Relaxed surfaces of Ir2GaMn4Os (Pmm2)

Miller indices refer to the conventional cell with roughly a = 4.3 Å, b = 4.3 Å, c = 6.0 Å. A slab's termination, or an adsorbate's site, needn't be the most stable one. Unless it was free, the lattice is the bulk crystal's, which may come from another functional.

A (100) slab (3 Ga, 6 Ir, 12 Mn and 3 Os atoms, net moment 23.5 μB), relaxed in r2SCAN with the first 8 atoms held:
24
Lattice="4.2349 0 0 0 6.1543 0 0 0 25.0113" pbc="T T F"
Ir 0 0.022 11.443
Mn 2.117 1.535 11.443
Mn 0 3.085 11.443
Mn 2.117 4.619 11.443
Ir 2.117 0.003 13.569
Ga 0 1.502 13.569
Os 2.117 3.088 13.569
Mn 0 4.609 13.569
Mn 2.117 1.493 7.063
Mn 2.117 4.68 7.118
Ir 0 0.03 7.307
Mn 0 3.072 7.276
Ir 2.117 0 9.346
Ga 0 1.501 9.348
Os 2.117 3.086 9.293
Mn 0 4.616 9.316
Ir 0 0.028 15.695
Mn 2.117 1.542 15.662
Mn 2.117 4.629 15.722
Mn 0 3.095 15.755
Ir 2.117 0.108 17.688
Os 2.117 3.012 17.663
Mn 0 4.651 17.964
Ga 0 1.513 18.054

A (010) slab (3 Ga, 6 Ir, 12 Mn and 3 Os atoms, net moment 23.7 μB), relaxed in r2SCAN with the first 8 atoms held:
24
Lattice="4.2525 0 0 0 6.1543 0 0 0 24.9673" pbc="T T F"
Mn 0 1.546 11.425
Mn 2.126 3.069 11.425
Ga 0 4.653 11.425
Ir 2.126 6.133 11.425
Mn 2.126 1.535 13.542
Os 0 3.066 13.542
Mn 2.126 4.619 13.542
Ir 0 6.151 13.542
Mn 0 1.453 7.143
Ga 0 4.725 7.067
Mn 2.126 3.143 7.284
Ir 2.126 6.022 7.276
Mn 2.126 1.512 9.261
Os 0 3.057 9.28
Mn 2.126 4.612 9.341
Ir 0 6.137 9.336
Mn 0 1.544 15.631
Ga 0 4.666 15.626
Mn 2.126 3.083 15.705
Ir 2.126 6.145 15.689
Ir 0 0.041 17.638
Os 0 3.076 17.591
Mn 2.126 1.578 17.982
Mn 2.126 4.641 18.004

A (112) slab (5 Ga, 10 Ir, 20 Mn and 5 Os atoms, net moment 38.9 μB), relaxed in r2SCAN with the first 8 atoms held:
40
Lattice="6.0015 0 0 0.0249 8.5961 0 0 0 23.0143" pbc="T T F"
Ir 1.482 1.279 11.528
Ir 4.482 1.266 11.515
Ga 2.988 3.386 11.487
Mn 5.989 3.41 11.51
Os 1.494 5.57 11.52
Mn 4.495 5.567 11.518
Mn 3.001 7.713 11.515
Mn 6.002 7.706 11.508
Ga 2.978 7.706 6.943
Mn 5.974 7.786 7.03
Mn 0.051 3.485 7.133
Mn 2.922 3.538 7.092
Os 1.6 1.273 7.333
Mn 4.401 1.314 7.301
Ir 1.502 5.695 7.403
Ir 4.468 5.694 7.395
Mn 6.003 1.235 9.324
Ir 4.481 3.37 9.332
Mn 1.504 7.677 9.316
Mn 2.974 1.209 9.398
Ir 1.496 3.382 9.38
Mn 3.015 5.524 9.41
Ga 5.995 5.478 9.392
Os 4.516 7.713 9.386
Mn 2.962 1.302 13.621
Ga 5.996 1.271 13.628
Mn 3.012 5.591 13.627
Ir 1.516 7.741 13.62
Os 4.493 3.428 13.734
Mn 1.484 3.472 13.732
Mn 5.971 5.612 13.653
Ir 4.491 7.804 13.707
Os 1.549 1.346 15.658
Mn 4.389 1.322 15.736
Ir 1.492 5.585 15.651
Ir 4.455 5.62 15.656
Ga 2.915 7.693 15.906
Mn 0.038 7.75 15.9
Mn 0.013 3.499 15.981
Mn 2.939 3.518 16.026

A (001) slab (2 Ga, 4 Ir, 8 Mn and 2 Os atoms, net moment 15.8 μB), relaxed in r2SCAN with the first 8 atoms held:
16
Lattice="4.2349 0 0 0 4.2525 0 0 0 25.1389" pbc="T T F"
Ir 2.117 0 10.263
Ir 0 2.126 10.281
Ga 0 0 11.761
Mn 2.117 2.126 11.795
Os 2.117 0 13.347
Mn 0 2.126 13.344
Mn 0 0 14.868
Mn 2.117 2.126 14.878
Mn 0 2.126 7.043
Os 2.117 0 7.292
Mn 0 0 8.674
Mn 2.117 2.126 8.682
Ir 2.117 0 16.43
Ir 0 2.126 16.448
Ga 0 0 17.827
Mn 2.117 2.126 17.978

A (012) slab (5 Ga, 10 Ir, 20 Mn and 5 Os atoms, net moment 40 μB), relaxed in r2SCAN with the first 12 atoms held:
40
Lattice="4.2525 0 0 0 10.4697 0 0 0 26.8383" pbc="T T F"
Mn 2.126 2.424 12.165
Mn 2.126 5.039 12.169
Mn 2.126 7.663 12.16
Ir 2.126 10.265 12.18
Ir 0 1.519 13.41
Mn 0 4.143 13.402
Os 0 6.75 13.416
Ga 0 9.395 13.377
Mn 2.126 0.619 14.649
Ir 2.126 3.221 14.67
Mn 2.126 5.85 14.654
Mn 2.126 8.465 14.658
Mn 2.126 0.047 7.168
Ga 0 2.572 8.309
Mn 0 7.83 8.364
Os 0 0.074 8.603
Ir 0 5.073 8.666
Mn 2.126 4.119 9.547
Mn 2.126 9.364 9.593
Mn 2.126 1.551 9.72
Ir 2.126 6.785 9.705
Os 0 3.333 10.941
Ga 0 6.018 10.949
Ir 0 8.583 10.943
Mn 0 0.742 10.966
Ga 0 2.334 15.804
Ir 0 4.957 15.88
Mn 0 7.566 15.888
Os 0 10.177 15.884
Mn 2.126 1.398 17.132
Ir 2.126 6.657 17.125
Mn 2.126 9.269 17.095
Mn 2.126 4.13 17.282
Os 0 3.053 18.181
Ir 0 8.342 18.341
Ga 0 5.711 18.41
Mn 0 0.521 18.494
Ir 2.126 10.153 19.399
Mn 2.126 2.358 19.579
Mn 2.126 7.493 19.603

A (111) slab (4 Ga, 8 Ir, 16 Mn and 4 Os atoms, net moment 31.8 μB), relaxed in r2SCAN with the first 12 atoms held:
32
Lattice="6.0015 0 0 -2.9883 6.8469 0 0 0 24.4925" pbc="T T F"
Ga 2.988 5.567 10.542
Mn -0.012 5.597 10.557
Ir -1.519 3.562 11.234
Ir 1.482 3.579 11.242
Mn -0.025 1.512 11.904
Mn 2.976 1.521 11.908
Os -1.519 6.335 12.586
Mn 1.482 6.332 12.584
Ga -0.025 4.252 13.239
Mn 2.976 4.282 13.254
Ir 1.469 2.247 13.931
Ir 4.47 2.264 13.939
Mn 4.333 2.283 7.299
Os 1.635 2.012 7.468
Ga -0.006 6.731 7.616
Mn 5.975 0.051 7.73
Ir -1.52 4.922 8.586
Ir 1.477 4.939 8.597
Mn 0.001 2.872 9.165
Mn 2.967 2.896 9.282
Mn 1.52 0.783 9.809
Os 4.477 0.831 9.887
Mn 2.975 0.154 14.548
Mn -0.051 0.179 14.605
Os 1.484 4.915 15.296
Mn -1.526 4.978 15.266
Mn -0.017 2.836 16.117
Ga 2.905 2.842 16.088
Ir 1.503 0.686 16.515
Ir 4.374 0.77 16.496
Mn 2.919 5.71 17.338
Mn 0.007 5.646 17.395
